Relaxed surfaces of K3Pd3P2 (R-3m)

Miller indices refer to the conventional cell with roughly a = 5.8 Å, c = 20.3 Å. A slab's termination, or an adsorbate's site, needn't be the most stable one. Unless it was free, the lattice is the bulk crystal's, which may come from another functional.

A (0001) slab (12 K, 8 P and 12 Pd atoms), relaxed in r2SCAN:
32
Lattice="5.7046 0 0 0 9.8807 0 0 0 29.0373" pbc="T T F"
K 0 9.856 8.336
K 0 6.36 9.179
K 2.852 1.885 9.317
P 2.852 8.32 9.432
P 0 3.203 9.531
Pd 2.852 6.601 11.05
Pd 1.423 9.05 11.146
Pd 4.281 9.05 11.146
Pd 0 1.63 11.241
Pd 1.406 4.113 11.172
Pd 4.298 4.113 11.172
P 2.852 5.002 12.768
P 0 9.817 12.848
K 2.852 1.647 12.93
K 0 6.58 12.915
K 0 3.313 14.54
K 2.852 8.215 14.497
K 0 -0.001 16.108
K 2.852 4.947 16.122
P 2.852 1.711 16.189
P 0 6.525 16.269
Pd 2.852 0.017 17.796
Pd 1.429 2.477 17.891
Pd 4.276 2.477 17.891
Pd 1.446 7.414 17.865
Pd 4.259 7.414 17.865
Pd 0 4.926 17.987
P 2.852 8.324 19.506
P 0 3.208 19.605
K 0 9.643 19.721
K 2.852 5.167 19.859
K 2.852 1.671 20.701

A (0001) slab with CO added as an adsorbate (1 C, 24 K, 1 O, 16 P and 24 Pd atoms), relaxed in r2SCAN with the first 34 atoms held:
66
Lattice="5.7046 9.8807 0 -5.7046 9.8807 0 0 0 29.0373" pbc="T T F"
K 0 9.856 7.086
K 0 19.737 7.086
K 0 6.36 7.929
K 0 16.241 7.929
K -2.852 11.765 8.067
K 2.852 11.765 8.067
P -2.852 8.32 8.182
P 2.852 8.32 8.182
P 0 3.203 8.281
P 0 13.084 8.281
Pd -2.852 6.601 9.8
Pd 2.852 6.601 9.8
Pd -1.406 4.113 9.922
Pd 1.406 4.113 9.922
Pd -4.281 9.05 9.896
Pd -1.423 9.05 9.896
Pd 1.423 9.05 9.896
Pd 4.281 9.05 9.896
Pd -1.406 13.994 9.922
Pd 1.406 13.994 9.922
Pd 0 1.63 9.991
Pd 0 11.511 9.991
P -2.852 5.002 11.518
P 2.852 5.002 11.518
P 0 9.817 11.598
P 0 19.697 11.598
K 0 6.58 11.665
K -2.852 11.528 11.68
K 2.852 11.528 11.68
K 0 16.461 11.665
K -2.852 8.215 13.247
K 2.852 8.215 13.247
K 0 3.313 13.29
K 0 13.194 13.29
K 0 0 14.86
K -2.84 4.948 14.897
K 2.84 4.948 14.897
K 0 9.846 14.871
P 0 6.502 15.035
P -2.877 11.576 14.957
P 2.877 11.576 14.957
P 0 16.433 15.041
Pd -2.778 9.848 16.511
Pd 2.778 9.848 16.511
Pd -1.422 2.525 16.623
Pd 1.422 2.525 16.623
Pd -4.197 7.391 16.591
Pd 4.197 7.391 16.591
Pd -1.433 12.336 16.657
Pd 1.433 12.336 16.657
Pd 0 14.811 16.74
Pd -1.392 7.379 16.851
Pd 1.392 7.379 16.851
Pd 0 4.939 16.964
C 0 6.57 18.2
P -2.915 8.373 18.306
P 2.915 8.373 18.306
P 0 3.099 18.419
P 0 13.085 18.356
K 0 19.532 18.412
K 0 9.68 18.662
K -2.959 5.189 18.767
K 2.959 5.189 18.767
O 0 6.64 19.397
K -2.903 11.539 19.455
K 2.903 11.539 19.455

A (0001) slab with CO added as an adsorbate (1 C, 24 K, 1 O, 16 P and 24 Pd atoms), relaxed in r2SCAN with the first 34 atoms held:
66
Lattice="5.7046 9.8807 0 -5.7046 9.8807 0 0 0 29.0373" pbc="T T F"
K 0 9.856 7.086
K 0 19.737 7.086
K 0 6.36 7.929
K 0 16.241 7.929
K -2.852 11.765 8.067
K 2.852 11.765 8.067
P -2.852 8.32 8.182
P 2.852 8.32 8.182
P 0 3.203 8.281
P 0 13.084 8.281
Pd -2.852 6.601 9.8
Pd 2.852 6.601 9.8
Pd -1.406 4.113 9.922
Pd 1.406 4.113 9.922
Pd -4.281 9.05 9.896
Pd -1.423 9.05 9.896
Pd 1.423 9.05 9.896
Pd 4.281 9.05 9.896
Pd -1.406 13.994 9.922
Pd 1.406 13.994 9.922
Pd 0 1.63 9.991
Pd 0 11.511 9.991
P -2.852 5.002 11.518
P 2.852 5.002 11.518
P 0 9.817 11.598
P 0 19.697 11.598
K 0 6.58 11.665
K -2.852 11.528 11.68
K 2.852 11.528 11.68
K 0 16.461 11.665
K -2.852 8.215 13.247
K 2.852 8.215 13.247
K 0 3.313 13.29
K 0 13.194 13.29
K 0 0.016 14.852
K 0 9.885 14.87
K -2.839 14.825 14.88
K 2.839 14.825 14.88
P -2.911 11.626 14.963
P 2.911 11.626 14.963
P 0 16.39 14.994
P 0 6.426 15.072
Pd -4.253 7.441 16.547
Pd 4.253 7.441 16.547
Pd -2.837 9.907 16.546
Pd 2.837 9.907 16.546
Pd -1.448 7.443 16.59
Pd 1.448 7.443 16.59
Pd -1.423 2.487 16.707
Pd 1.423 2.487 16.707
Pd -1.425 12.321 16.652
Pd 1.425 12.321 16.652
Pd 0 14.769 16.68
Pd 0 4.967 16.906
P -2.867 8.329 18.237
P 2.867 8.329 18.237
P 0 13.064 18.361
P 0 3.032 18.534
K 0 19.434 18.499
K 0 9.503 18.561
K -2.643 15.12 18.682
K 2.643 15.12 18.682
C 0 4.763 18.916
K -2.758 11.507 19.474
K 2.758 11.507 19.474
O 0 5.59 19.791
